Relaxed structures from a DFT study of the reaction O-H* + IMe → O* and (IMe·H)* (IMe = 1,3-dimethylimidazol-2-ylidene) on amorphous SiO2 with 4.1 OH per nm²

They can include metastable forms and reference structures, such as a clean host or a free molecule. Learned potentials proposed many of the starting structures, and made any amorphous part.

A slab (C5H20N2O60Si29), relaxed in r2SCAN+rVV10 with the first 34 atoms held:
116
Lattice="12.0481 0 0 -0.1842 12.0409 0 0 0 32.5" pbc="T T F"
H 6.495 8.504 6
H 1.397 2.37 6.221
H 5.891 4.253 6.189
H 11.44 11.547 6.236
O 0.269 11.59 6.618
O 0.771 2.226 6.933
O 8.161 3.645 7.092
H 10.634 4.226 7.212
Si 6.606 3.958 7.436
Si 6.571 8.685 7.449
Si 0.771 0.764 7.654
O 7.192 10.182 7.744
H 2.94 4.14 7.884
Si 9.444 3.98 8.027
O 5.941 2.668 8.148
O 7.549 7.546 8.092
O 5.076 8.57 8.086
O 2.237 0.405 8.21
O 6.488 5.182 8.481
O 9.145 0.083 8.704
O 11.695 0.874 8.784
O 9.067 5.368 8.81
O 3.884 10.753 8.875
O 9.703 2.679 8.951
Si 7.654 6.183 8.968
Si 7.948 10.878 9
Si 3.326 0.06 9.346
Si 10.2 1.178 9.301
Si 4.285 9.267 9.312
O 8.806 9.659 9.647
O 2.968 8.441 9.835
O 6.863 11.426 10.101
O 5.329 9.28 10.562
O 2.308 11.819 10.685
Si 3.02 4.297 9.329
O 3.046 5.893 9.448
O 4.473 1.16 9.662
Si 5.366 2.512 9.665
O 4.38 3.737 9.995
O 1.805 3.606 10.156
O 7.311 6.423 10.531
Si 2.862 7.016 10.564
O 6.539 2.623 10.789
O 10.352 1.098 10.902
O 1.415 6.769 11.247
Si 9.186 9.467 11.217
O 10.668 10.006 11.495
O 11.732 3.267 11.563
O 4.138 7.031 11.581
Si 1.297 3.322 11.669
O 8.996 7.953 11.707
Si 7.104 11.493 11.707
O 9.045 3.177 11.796
Si 10.453 2.355 11.929
Si 4.974 8.397 11.912
O 7.972 0.863 12.022
Si 7.608 2.434 11.995
Si 7.665 7.06 11.97
Si 1.999 0.283 12.132
O 8.161 10.35 12.109
O 1.957 1.922 12.224
O 0.321 11.797 12.362
O 6.41 7.973 12.508
O 1.692 4.577 12.651
Si 1.157 6.133 12.723
O 5.864 11.355 12.742
Si 11.422 10.575 12.802
O 3.996 9.261 12.864
O 7.955 5.992 13.133
O 11.705 6.209 13.289
O 0.244 9.329 13.337
O 2.749 11.628 13.268
O 10.727 1.804 13.417
O 7.069 2.755 13.487
O 1.981 7.18 13.683
O 10.372 11.217 13.88
Si 3.357 10.277 13.952
Si 1.15 8.439 14.348
Si 5.933 11.306 14.396
Si 10.261 0.673 14.473
H 7.968 10.362 14.517
H 1.297 2.261 14.641
Si 8.364 6.309 14.699
O 9.719 7.21 14.681
O 8.701 0.95 14.767
Si 7.357 1.88 14.854
H 4.016 2.453 14.898
Si 11.2 6.526 14.86
O 2.278 9.481 14.87
O 7.087 10.28 14.9
O 4.541 10.712 14.946
O 6.183 0.768 14.973
C 3.721 3.43 15.243
H 7.012 8.023 15.21
H 5.488 4.777 15.274
H 4.217 7.408 15.304
C 4.444 4.566 15.428
O 7.135 7.09 15.425
O 0.167 7.734 15.412
O 8.685 4.939 15.495
C 1.293 2.8 15.585
N 2.427 3.715 15.611
H 0.382 3.396 15.669
H 9.722 4.921 15.711
O 11.12 0.778 15.844
O 11.174 5.238 15.755
N 3.577 5.519 15.909
H 7.819 3.688 16.005
C 2.357 4.985 16.009
O 7.32 2.836 16.129
C 3.931 6.896 16.22
H 1.446 5.474 16.325
H 1.376 2.088 16.404
H 10.778 1.369 16.517
H 3.067 7.389 16.66
H 4.768 6.904 16.914

A slab (C5H20N2O60Si29), relaxed in r2SCAN+rVV10 with the first 34 atoms held:
116
Lattice="12.0481 0 0 -0.1842 12.0409 0 0 0 32.5" pbc="T T F"
H 6.495 8.504 6
H 1.397 2.37 6.221
H 5.891 4.253 6.189
H 11.44 11.547 6.236
O 0.269 11.59 6.618
O 0.771 2.226 6.933
O 8.161 3.645 7.092
H 10.634 4.226 7.212
Si 6.606 3.958 7.436
Si 6.571 8.685 7.449
Si 0.771 0.764 7.654
O 7.192 10.182 7.744
H 2.94 4.14 7.884
Si 9.444 3.98 8.027
O 5.941 2.668 8.148
O 7.549 7.546 8.092
O 5.076 8.57 8.086
O 2.237 0.405 8.21
O 6.488 5.182 8.481
O 9.145 0.083 8.704
O 11.695 0.874 8.784
O 9.067 5.368 8.81
O 3.884 10.753 8.875
O 9.703 2.679 8.951
Si 7.654 6.183 8.968
Si 7.948 10.878 9
Si 3.326 0.06 9.346
Si 10.2 1.178 9.301
Si 4.285 9.267 9.312
O 8.806 9.659 9.647
O 2.968 8.441 9.835
O 6.863 11.426 10.101
O 5.329 9.28 10.562
O 2.308 11.819 10.685
Si 3.02 4.297 9.329
O 3.046 5.893 9.447
O 4.473 1.16 9.662
Si 5.366 2.512 9.665
O 4.381 3.737 9.995
O 1.805 3.604 10.156
O 7.311 6.423 10.531
Si 2.862 7.015 10.563
O 6.54 2.623 10.788
O 10.352 1.098 10.903
O 1.415 6.767 11.243
Si 9.185 9.466 11.218
O 10.667 10.005 11.496
O 11.732 3.265 11.565
O 4.138 7.03 11.58
Si 1.297 3.321 11.67
O 8.995 7.953 11.708
Si 7.103 11.493 11.707
O 9.045 3.176 11.798
Si 10.453 2.354 11.93
Si 4.974 8.396 11.911
O 7.971 0.863 12.024
Si 7.607 2.434 11.995
Si 7.665 7.059 11.97
Si 1.999 0.282 12.133
O 8.159 10.349 12.109
O 1.957 1.921 12.224
O 0.321 11.795 12.364
O 6.41 7.971 12.508
O 1.693 4.578 12.649
Si 1.156 6.133 12.72
O 5.862 11.355 12.741
Si 11.419 10.575 12.804
O 3.996 9.259 12.864
O 7.956 5.99 13.132
O 11.705 6.208 13.286
O 0.24 9.329 13.343
O 2.75 11.627 13.268
O 10.728 1.802 13.418
O 7.064 2.757 13.485
O 1.979 7.181 13.678
O 10.366 11.218 13.878
Si 3.357 10.275 13.952
Si 1.148 8.437 14.349
Si 5.932 11.306 14.394
Si 10.256 0.673 14.474
H 7.963 10.354 14.493
H 1.282 2.222 14.663
Si 8.367 6.303 14.698
O 9.721 7.205 14.682
O 8.698 0.957 14.768
Si 7.351 1.883 14.854
H 3.983 2.425 14.85
Si 11.201 6.52 14.858
O 2.278 9.479 14.87
O 7.09 10.284 14.897
O 4.541 10.71 14.947
O 6.178 0.769 14.97
C 3.7 3.403 15.201
H 5.475 4.741 15.192
H 4.178 7.389 15.242
H 7.015 8.017 15.213
C 4.434 4.536 15.37
O 7.138 7.083 15.426
O 0.169 7.727 15.413
O 8.69 4.932 15.491
C 1.277 2.786 15.591
N 2.416 3.696 15.595
H 0.37 3.389 15.657
H 9.728 4.913 15.705
O 11.176 5.23 15.749
O 11.113 0.774 15.846
N 3.583 5.493 15.87
H 7.815 3.689 16.005
C 2.363 4.965 15.996
O 7.311 2.839 16.128
C 3.951 6.869 16.171
H 1.461 5.46 16.331
H 1.355 2.096 16.43
H 10.77 1.362 16.523
H 3.114 7.355 16.666
H 4.829 6.874 16.811

A slab (C5H20N2O60Si29), relaxed in r2SCAN+rVV10 with the first 34 atoms held:
116
Lattice="12.0481 0 0 -0.1842 12.0409 0 0 0 32.5" pbc="T T F"
H 6.495 8.504 6
H 1.397 2.37 6.221
H 5.891 4.253 6.189
H 11.44 11.547 6.236
O 0.269 11.59 6.618
O 0.771 2.226 6.933
O 8.161 3.645 7.092
H 10.634 4.226 7.212
Si 6.606 3.958 7.436
Si 6.571 8.685 7.449
Si 0.771 0.764 7.654
O 7.192 10.182 7.744
H 2.94 4.14 7.884
Si 9.444 3.98 8.027
O 5.941 2.668 8.148
O 7.549 7.546 8.092
O 5.076 8.57 8.086
O 2.237 0.405 8.21
O 6.488 5.182 8.481
O 9.145 0.083 8.704
O 11.695 0.874 8.784
O 9.067 5.368 8.81
O 3.884 10.753 8.875
O 9.703 2.679 8.951
Si 7.654 6.183 8.968
Si 7.948 10.878 9
Si 3.326 0.06 9.346
Si 10.2 1.178 9.301
Si 4.285 9.267 9.312
O 8.806 9.659 9.647
O 2.968 8.441 9.835
O 6.863 11.426 10.101
O 5.329 9.28 10.562
O 2.308 11.819 10.685
Si 3.018 4.295 9.33
O 3.031 5.891 9.457
O 4.471 1.163 9.662
Si 5.366 2.512 9.665
O 4.384 3.742 9.997
O 1.809 3.596 10.154
O 7.303 6.415 10.531
Si 2.849 7.019 10.568
O 6.534 2.615 10.797
O 10.355 1.1 10.9
Si 9.184 9.46 11.219
O 1.41 6.777 11.264
O 11.728 3.284 11.544
O 10.664 9.99 11.52
O 4.132 7.032 11.579
Si 1.293 3.316 11.667
O 8.988 7.944 11.699
Si 7.106 11.489 11.707
O 9.043 3.178 11.788
Si 10.457 2.365 11.917
Si 4.967 8.403 11.911
O 7.983 0.855 12.024
Si 7.615 2.424 11.992
Si 7.654 7.059 11.969
Si 1.992 0.275 12.135
O 8.158 10.343 12.109
O 1.941 1.911 12.212
O 0.321 11.774 12.358
O 6.401 7.977 12.5
O 1.703 4.572 12.644
Si 1.153 6.125 12.737
O 5.864 11.36 12.74
Si 11.425 10.56 12.824
O 3.985 9.267 12.855
O 7.923 6.004 13.148
H 4.457 5.315 13.296
O 11.702 6.186 13.302
O 2.741 11.625 13.279
O 10.744 1.813 13.397
O 0.248 9.315 13.363
O 7.074 2.739 13.485
O 1.983 7.155 13.707
O 10.391 11.226 13.906
Si 3.355 10.269 13.96
H 4.383 2.377 14.105
H 5.739 4.654 14.342
C 4.763 5.133 14.325
Si 1.154 8.418 14.375
Si 5.945 11.297 14.393
Si 10.305 0.697 14.476
H 7.984 10.361 14.499
Si 8.322 6.379 14.712
O 9.706 7.24 14.653
O 8.751 0.986 14.799
C 3.712 2.895 14.766
Si 7.385 1.884 14.868
H 4.812 6.073 14.869
Si 11.169 6.524 14.86
O 2.286 9.465 14.882
O 7.103 10.267 14.881
O 4.546 10.719 14.941
O 6.23 0.751 14.979
N 3.803 4.247 14.972
H 7.051 8.177 15.203
O 7.121 7.231 15.39
O 0.156 7.709 15.422
C 2.69 2.441 15.54
O 8.594 5.022 15.542
H 2.287 1.453 15.675
H 9.652 4.98 15.733
O 11.204 0.84 15.821
C 2.857 4.613 15.839
O 11.058 5.239 15.754
H 7.762 3.743 15.994
O 7.304 2.864 16.119
N 2.176 3.526 16.206
H 2.673 5.616 16.183
H 10.915 1.532 16.42
H 0.215 4.038 16.736
C 1.073 3.504 17.164
H 0.842 2.462 17.368
H 1.394 3.985 18.086

A slab (C5H20N2O60Si29), relaxed in r2SCAN+rVV10 with the first 34 atoms held:
116
Lattice="12.0481 0 0 -0.1842 12.0409 0 0 0 32.5" pbc="T T F"
H 6.495 8.504 6
H 1.397 2.37 6.221
H 5.891 4.253 6.189
H 11.44 11.547 6.236
O 0.269 11.59 6.618
O 0.771 2.226 6.933
O 8.161 3.645 7.092
H 10.634 4.226 7.212
Si 6.606 3.958 7.436
Si 6.571 8.685 7.449
Si 0.771 0.764 7.654
O 7.192 10.182 7.744
H 2.94 4.14 7.884
Si 9.444 3.98 8.027
O 5.941 2.668 8.148
O 7.549 7.546 8.092
O 5.076 8.57 8.086
O 2.237 0.405 8.21
O 6.488 5.182 8.481
O 9.145 0.083 8.704
O 11.695 0.874 8.784
O 9.067 5.368 8.81
O 3.884 10.753 8.875
O 9.703 2.679 8.951
Si 7.654 6.183 8.968
Si 7.948 10.878 9
Si 3.326 0.06 9.346
Si 10.2 1.178 9.301
Si 4.285 9.267 9.312
O 8.806 9.659 9.647
O 2.968 8.441 9.835
O 6.863 11.426 10.101
O 5.329 9.28 10.562
O 2.308 11.819 10.685
Si 3.018 4.296 9.33
O 3.03 5.892 9.457
O 4.47 1.163 9.661
Si 5.365 2.513 9.665
O 4.384 3.743 9.997
O 1.808 3.595 10.153
O 7.303 6.416 10.531
Si 2.85 7.019 10.569
O 6.533 2.616 10.796
O 10.353 1.1 10.9
Si 9.184 9.461 11.219
O 1.41 6.778 11.265
O 11.727 3.282 11.543
O 10.664 9.991 11.52
O 4.133 7.031 11.58
Si 1.292 3.315 11.666
O 8.988 7.945 11.699
Si 7.105 11.489 11.707
O 9.043 3.178 11.788
Si 10.456 2.364 11.917
Si 4.968 8.402 11.911
O 7.979 0.856 12.026
Si 7.613 2.426 11.993
Si 7.655 7.06 11.969
Si 1.993 0.275 12.135
O 8.158 10.345 12.109
O 1.943 1.912 12.212
O 0.321 11.776 12.358
O 6.402 7.978 12.499
O 1.701 4.572 12.642
Si 1.151 6.125 12.737
O 5.863 11.356 12.738
Si 11.425 10.562 12.824
O 3.985 9.265 12.856
O 7.925 6.003 13.146
H 4.519 5.146 13.257
O 11.7 6.187 13.302
O 2.741 11.623 13.279
O 10.743 1.814 13.398
O 0.247 9.317 13.365
O 7.072 2.744 13.485
O 1.981 7.154 13.709
O 10.389 11.229 13.906
Si 3.356 10.268 13.96
H 4.357 2.338 14.163
C 4.73 5.103 14.325
Si 1.152 8.419 14.375
Si 5.944 11.296 14.392
Si 10.301 0.699 14.477
H 5.728 4.703 14.491
H 7.984 10.36 14.499
Si 8.321 6.376 14.711
O 9.704 7.238 14.655
O 8.748 0.991 14.799
C 3.681 2.871 14.808
H 4.659 6.099 14.754
Si 7.38 1.886 14.866
Si 11.167 6.525 14.86
O 2.286 9.464 14.883
O 7.103 10.269 14.881
O 4.547 10.717 14.941
O 6.227 0.752 14.973
N 3.763 4.229 14.98
H 7.041 8.168 15.202
O 7.117 7.223 15.389
O 0.154 7.71 15.422
O 8.593 5.018 15.539
C 2.662 2.431 15.594
H 9.649 4.976 15.731
O 11.198 0.842 15.824
H 2.261 1.445 15.751
C 2.816 4.61 15.839
O 11.059 5.239 15.753
H 7.756 3.74 15.996
O 7.293 2.864 16.119
N 2.141 3.529 16.233
H 2.626 5.62 16.158
H 10.895 1.523 16.43
H 0.2 4.085 16.782
C 1.046 3.524 17.199
H 0.787 2.486 17.389
H 1.388 3.98 18.127

A slab (C5H20N2O60Si29), relaxed in r2SCAN+rVV10 with the first 34 atoms held:
116
Lattice="12.0481 0 0 -0.1842 12.0409 0 0 0 32.5" pbc="T T F"
H 6.495 8.504 6
H 1.397 2.37 6.221
H 5.891 4.253 6.189
H 11.44 11.547 6.236
O 0.269 11.59 6.618
O 0.771 2.226 6.933
O 8.161 3.645 7.092
H 10.634 4.226 7.212
Si 6.606 3.958 7.436
Si 6.571 8.685 7.449
Si 0.771 0.764 7.654
O 7.192 10.182 7.744
H 2.94 4.14 7.884
Si 9.444 3.98 8.027
O 5.941 2.668 8.148
O 7.549 7.546 8.092
O 5.076 8.57 8.086
O 2.237 0.405 8.21
O 6.488 5.182 8.481
O 9.145 0.083 8.704
O 11.695 0.874 8.784
O 9.067 5.368 8.81
O 3.884 10.753 8.875
O 9.703 2.679 8.951
Si 7.654 6.183 8.968
Si 7.948 10.878 9
Si 3.326 0.06 9.346
Si 10.2 1.178 9.301
Si 4.285 9.267 9.312
O 8.806 9.659 9.647
O 2.968 8.441 9.835
O 6.863 11.426 10.101
O 5.329 9.28 10.562
O 2.308 11.819 10.685
Si 3.028 4.301 9.329
O 3.051 5.897 9.456
O 4.469 1.161 9.661
Si 5.368 2.508 9.663
O 4.386 3.737 9.995
O 1.811 3.617 10.158
O 7.314 6.421 10.532
Si 2.862 7.019 10.571
O 6.548 2.606 10.775
O 10.371 1.107 10.9
Si 9.176 9.465 11.222
O 1.416 6.758 11.263
O 11.73 3.298 11.544
O 10.655 10.004 11.524
O 4.13 7.043 11.595
Si 1.293 3.326 11.664
O 8.998 7.95 11.711
Si 7.11 11.507 11.706
O 9.048 3.19 11.769
Si 10.456 2.377 11.911
Si 4.978 8.405 11.918
O 8.008 0.864 12.01
Si 7.618 2.432 11.983
Si 7.664 7.056 11.974
Si 1.991 0.281 12.129
O 8.145 10.344 12.109
O 1.942 1.92 12.208
O 0.316 11.792 12.36
O 6.415 7.981 12.5
O 1.703 4.567 12.666
Si 1.178 6.124 12.742
O 5.867 11.406 12.742
Si 11.405 10.593 12.825
O 4.012 9.284 12.87
O 7.946 5.998 13.146
O 11.721 6.159 13.335
O 2.74 11.634 13.272
O 10.74 1.844 13.4
O 0.224 9.347 13.386
O 7.071 2.759 13.458
O 1.974 7.194 13.692
O 10.362 11.261 13.895
Si 3.376 10.295 13.959
H 3.144 2.456 14.202
Si 1.166 8.457 14.363
Si 5.948 11.365 14.396
Si 10.28 0.733 14.48
H 7.992 10.448 14.526
Si 8.281 6.323 14.733
O 9.694 7.175 14.707
O 8.735 1.035 14.81
Si 11.183 6.584 14.842
Si 7.374 1.968 14.881
O 2.3 9.489 14.882
O 7.105 10.331 14.886
O 4.552 10.768 14.946
O 6.219 0.813 14.992
H 7.054 8.197 15.062
C 3.16 2.3 15.278
O 7.125 7.281 15.362
O 0.166 7.736 15.42
H 3.991 1.65 15.541
H 2.219 1.853 15.593
O 8.513 5.022 15.608
O 11.201 0.842 15.813
H 7.897 4.058 15.826
O 11.212 5.3 15.829
H 1.297 4.331 15.919
H 10.289 4.968 15.941
N 3.325 3.582 15.953
O 7.311 2.998 16.067
C 2.329 4.503 16.183
H 5.469 3.591 16.327
C 4.489 4.073 16.388
H 10.928 1.495 16.461
C 2.917 5.574 16.779
N 4.257 5.285 16.896
H 2.498 6.505 17.12
H 5.221 7.125 17.097
H 6.248 5.711 17.314
C 5.267 6.127 17.525
H 5.091 6.161 18.599

A slab (C5H20N2O60Si29), relaxed in r2SCAN+rVV10 with the first 34 atoms held:
116
Lattice="12.0481 0 0 -0.1842 12.0409 0 0 0 32.5" pbc="T T F"
H 6.495 8.504 6
H 1.397 2.37 6.221
H 5.891 4.253 6.189
H 11.44 11.547 6.236
O 0.269 11.59 6.618
O 0.771 2.226 6.933
O 8.161 3.645 7.092
H 10.634 4.226 7.212
Si 6.606 3.958 7.436
Si 6.571 8.685 7.449
Si 0.771 0.764 7.654
O 7.192 10.182 7.744
H 2.94 4.14 7.884
Si 9.444 3.98 8.027
O 5.941 2.668 8.148
O 7.549 7.546 8.092
O 5.076 8.57 8.086
O 2.237 0.405 8.21
O 6.488 5.182 8.481
O 9.145 0.083 8.704
O 11.695 0.874 8.784
O 9.067 5.368 8.81
O 3.884 10.753 8.875
O 9.703 2.679 8.951
Si 7.654 6.183 8.968
Si 7.948 10.878 9
Si 3.326 0.06 9.346
Si 10.2 1.178 9.301
Si 4.285 9.267 9.312
O 8.806 9.659 9.647
O 2.968 8.441 9.835
O 6.863 11.426 10.101
O 5.329 9.28 10.562
O 2.308 11.819 10.685
Si 3.018 4.296 9.33
O 3.031 5.892 9.456
O 4.471 1.163 9.662
Si 5.365 2.513 9.665
O 4.384 3.743 9.997
O 1.809 3.596 10.155
O 7.303 6.416 10.531
Si 2.849 7.019 10.568
O 6.534 2.616 10.796
O 10.355 1.1 10.9
Si 9.184 9.46 11.219
O 1.41 6.777 11.265
O 11.728 3.283 11.546
O 10.664 9.99 11.519
O 4.133 7.032 11.578
Si 1.293 3.315 11.668
O 8.988 7.945 11.699
Si 7.107 11.489 11.706
O 9.043 3.178 11.789
Si 10.457 2.364 11.918
Si 4.967 8.403 11.911
O 7.983 0.856 12.022
Si 7.615 2.424 11.992
Si 7.654 7.059 11.969
Si 1.993 0.275 12.135
O 8.159 10.344 12.111
O 1.942 1.911 12.213
O 0.321 11.775 12.357
O 6.402 7.978 12.5
O 1.702 4.572 12.645
Si 1.152 6.124 12.737
O 5.865 11.358 12.739
Si 11.427 10.559 12.823
O 3.985 9.266 12.856
O 7.922 6.003 13.147
H 4.418 5.376 13.325
O 11.701 6.186 13.302
O 2.741 11.623 13.279
O 10.743 1.811 13.398
O 0.251 9.315 13.36
O 7.073 2.738 13.486
O 1.983 7.153 13.708
O 10.393 11.224 13.907
Si 3.355 10.268 13.961
H 4.394 2.384 14.122
H 5.722 4.639 14.289
C 4.759 5.144 14.333
Si 1.154 8.418 14.374
Si 5.945 11.295 14.393
Si 10.302 0.694 14.476
H 7.973 10.34 14.468
Si 8.321 6.377 14.712
O 9.704 7.239 14.652
O 8.748 0.982 14.795
C 3.717 2.902 14.777
Si 7.384 1.881 14.867
H 4.858 6.058 14.913
Si 11.167 6.525 14.859
O 2.286 9.464 14.883
O 7.104 10.267 14.88
O 4.546 10.718 14.941
O 6.228 0.75 14.979
N 3.803 4.254 14.982
H 7.047 8.173 15.205
O 7.12 7.227 15.391
O 0.154 7.711 15.421
C 2.693 2.445 15.548
O 8.595 5.02 15.541
H 2.294 1.455 15.685
H 9.654 4.979 15.733
O 11.197 0.84 15.824
C 2.852 4.618 15.844
O 11.058 5.241 15.754
H 7.764 3.74 15.992
O 7.307 2.861 16.119
N 2.172 3.53 16.209
H 2.663 5.621 16.186
H 10.908 1.539 16.415
H 0.222 4.063 16.753
C 1.071 3.506 17.169
H 0.821 2.464 17.348
H 1.402 3.958 18.102

A slab (C5H20N2O60Si29), relaxed in r2SCAN+rVV10 with the first 34 atoms held:
116
Lattice="12.0481 0 0 -0.1842 12.0409 0 0 0 32.5" pbc="T T F"
H 6.495 8.504 6
H 1.397 2.37 6.221
H 5.891 4.253 6.189
H 11.44 11.547 6.236
O 0.269 11.59 6.618
O 0.771 2.226 6.933
O 8.161 3.645 7.092
H 10.634 4.226 7.212
Si 6.606 3.958 7.436
Si 6.571 8.685 7.449
Si 0.771 0.764 7.654
O 7.192 10.182 7.744
H 2.94 4.14 7.884
Si 9.444 3.98 8.027
O 5.941 2.668 8.148
O 7.549 7.546 8.092
O 5.076 8.57 8.086
O 2.237 0.405 8.21
O 6.488 5.182 8.481
O 9.145 0.083 8.704
O 11.695 0.874 8.784
O 9.067 5.368 8.81
O 3.884 10.753 8.875
O 9.703 2.679 8.951
Si 7.654 6.183 8.968
Si 7.948 10.878 9
Si 3.326 0.06 9.346
Si 10.2 1.178 9.301
Si 4.285 9.267 9.312
O 8.806 9.659 9.647
O 2.968 8.441 9.835
O 6.863 11.426 10.101
O 5.329 9.28 10.562
O 2.308 11.819 10.685
Si 3.02 4.297 9.329
O 3.047 5.893 9.447
O 4.472 1.161 9.663
Si 5.366 2.512 9.666
O 4.381 3.737 9.995
O 1.805 3.605 10.156
O 7.31 6.423 10.531
Si 2.861 7.015 10.563
O 6.54 2.624 10.789
O 10.352 1.099 10.903
O 1.414 6.768 11.243
Si 9.185 9.467 11.218
O 10.667 10.004 11.495
O 11.732 3.268 11.563
O 4.136 7.031 11.582
Si 1.297 3.322 11.669
O 8.994 7.953 11.708
Si 7.104 11.494 11.707
O 9.045 3.177 11.797
Si 10.453 2.356 11.93
Si 4.974 8.397 11.912
O 7.972 0.864 12.022
Si 7.608 2.434 11.995
Si 7.664 7.059 11.97
Si 1.999 0.283 12.132
O 8.16 10.351 12.109
O 1.956 1.922 12.224
O 0.321 11.797 12.361
O 6.408 7.97 12.509
O 1.693 4.578 12.649
Si 1.157 6.134 12.72
O 5.864 11.356 12.743
Si 11.421 10.576 12.802
O 3.996 9.262 12.864
O 7.956 5.99 13.132
O 11.705 6.209 13.285
O 0.244 9.331 13.339
O 2.748 11.628 13.269
O 10.729 1.805 13.417
O 7.067 2.756 13.487
O 1.98 7.181 13.679
O 10.37 11.218 13.878
Si 3.357 10.277 13.952
Si 1.149 8.439 14.347
Si 5.933 11.307 14.396
Si 10.26 0.674 14.473
H 7.964 10.358 14.505
H 1.293 2.238 14.662
Si 8.366 6.305 14.698
O 9.72 7.208 14.681
O 8.701 0.952 14.767
Si 7.356 1.882 14.854
H 4.003 2.431 14.878
Si 11.2 6.523 14.857
O 2.278 9.479 14.87
O 7.088 10.281 14.899
O 4.54 10.714 14.947
O 6.183 0.769 14.974
C 3.718 3.412 15.218
H 5.493 4.749 15.214
H 4.217 7.395 15.24
H 7.016 8.021 15.212
C 4.45 4.546 15.385
O 7.138 7.086 15.425
O 0.168 7.73 15.411
O 8.69 4.935 15.491
C 1.29 2.8 15.592
N 2.43 3.708 15.598
H 0.383 3.403 15.66
H 9.729 4.917 15.706
O 11.174 5.234 15.75
O 11.121 0.777 15.843
N 3.594 5.508 15.867
H 7.821 3.691 16.002
C 2.373 4.981 15.986
O 7.319 2.84 16.128
C 3.96 6.885 16.166
H 1.469 5.48 16.31
H 1.367 2.108 16.429
H 10.773 1.355 16.525
H 3.111 7.379 16.63
H 4.819 6.892 16.832

A slab (C5H20N2O60Si29), relaxed in r2SCAN+rVV10 with the first 34 atoms held:
116
Lattice="12.0481 0 0 -0.1842 12.0409 0 0 0 32.5" pbc="T T F"
H 6.495 8.504 6
H 1.397 2.37 6.221
H 5.891 4.253 6.189
H 11.44 11.547 6.236
O 0.269 11.59 6.618
O 0.771 2.226 6.933
O 8.161 3.645 7.092
H 10.634 4.226 7.212
Si 6.606 3.958 7.436
Si 6.571 8.685 7.449
Si 0.771 0.764 7.654
O 7.192 10.182 7.744
H 2.94 4.14 7.884
Si 9.444 3.98 8.027
O 5.941 2.668 8.148
O 7.549 7.546 8.092
O 5.076 8.57 8.086
O 2.237 0.405 8.21
O 6.488 5.182 8.481
O 9.145 0.083 8.704
O 11.695 0.874 8.784
O 9.067 5.368 8.81
O 3.884 10.753 8.875
O 9.703 2.679 8.951
Si 7.654 6.183 8.968
Si 7.948 10.878 9
Si 3.326 0.06 9.346
Si 10.2 1.178 9.301
Si 4.285 9.267 9.312
O 8.806 9.659 9.647
O 2.968 8.441 9.835
O 6.863 11.426 10.101
O 5.329 9.28 10.562
O 2.308 11.819 10.685
Si 3.02 4.296 9.328
O 3.045 5.892 9.448
O 4.473 1.16 9.663
Si 5.366 2.512 9.665
O 4.381 3.737 9.994
O 1.804 3.601 10.153
O 7.311 6.422 10.531
Si 2.86 7.015 10.563
O 6.539 2.623 10.789
O 10.351 1.098 10.903
O 1.412 6.769 11.242
Si 9.186 9.467 11.218
O 10.668 10.005 11.498
O 11.732 3.266 11.562
O 4.136 7.03 11.581
Si 1.297 3.321 11.666
O 8.994 7.954 11.708
Si 7.103 11.493 11.707
O 9.044 3.176 11.799
Si 10.453 2.355 11.929
Si 4.973 8.397 11.911
O 7.969 0.863 12.025
Si 7.606 2.434 11.996
Si 7.664 7.06 11.97
Si 1.999 0.282 12.133
O 8.16 10.351 12.109
O 1.956 1.921 12.223
O 0.323 11.793 12.366
O 6.408 7.972 12.507
O 1.695 4.578 12.643
Si 1.156 6.133 12.718
O 5.862 11.354 12.741
Si 11.419 10.575 12.807
O 3.995 9.26 12.863
O 7.954 5.995 13.136
O 11.706 6.202 13.288
O 0.237 9.328 13.348
O 2.751 11.628 13.269
O 10.729 1.804 13.416
O 7.063 2.758 13.486
O 1.98 7.182 13.675
O 10.367 11.22 13.88
Si 3.357 10.276 13.953
Si 1.149 8.436 14.35
Si 5.933 11.305 14.395
Si 10.258 0.676 14.475
H 7.968 10.363 14.5
H 1.254 2.249 14.66
Si 8.367 6.317 14.701
O 9.727 7.21 14.679
O 8.7 0.958 14.768
H 3.954 2.435 14.76
Si 7.352 1.884 14.855
Si 11.203 6.517 14.86
O 2.278 9.478 14.87
O 7.092 10.282 14.895
O 4.543 10.709 14.946
O 6.182 0.768 14.97
C 3.692 3.412 15.13
H 5.473 4.738 15.068
H 4.205 7.393 15.193
H 7.034 8.051 15.21
C 4.438 4.538 15.283
O 7.146 7.114 15.421
O 0.174 7.721 15.415
O 8.677 4.947 15.5
C 1.279 2.807 15.592
N 2.424 3.709 15.569
H 0.377 3.416 15.685
H 9.716 4.922 15.712
O 11.116 0.78 15.846
O 11.166 5.227 15.751
N 3.611 5.497 15.82
H 7.808 3.695 16.006
C 2.392 4.976 15.98
O 7.313 2.84 16.129
C 3.997 6.867 16.123
H 1.508 5.477 16.347
H 1.375 2.11 16.423
H 10.769 1.365 16.523
H 3.178 7.356 16.643
H 4.893 6.86 16.739
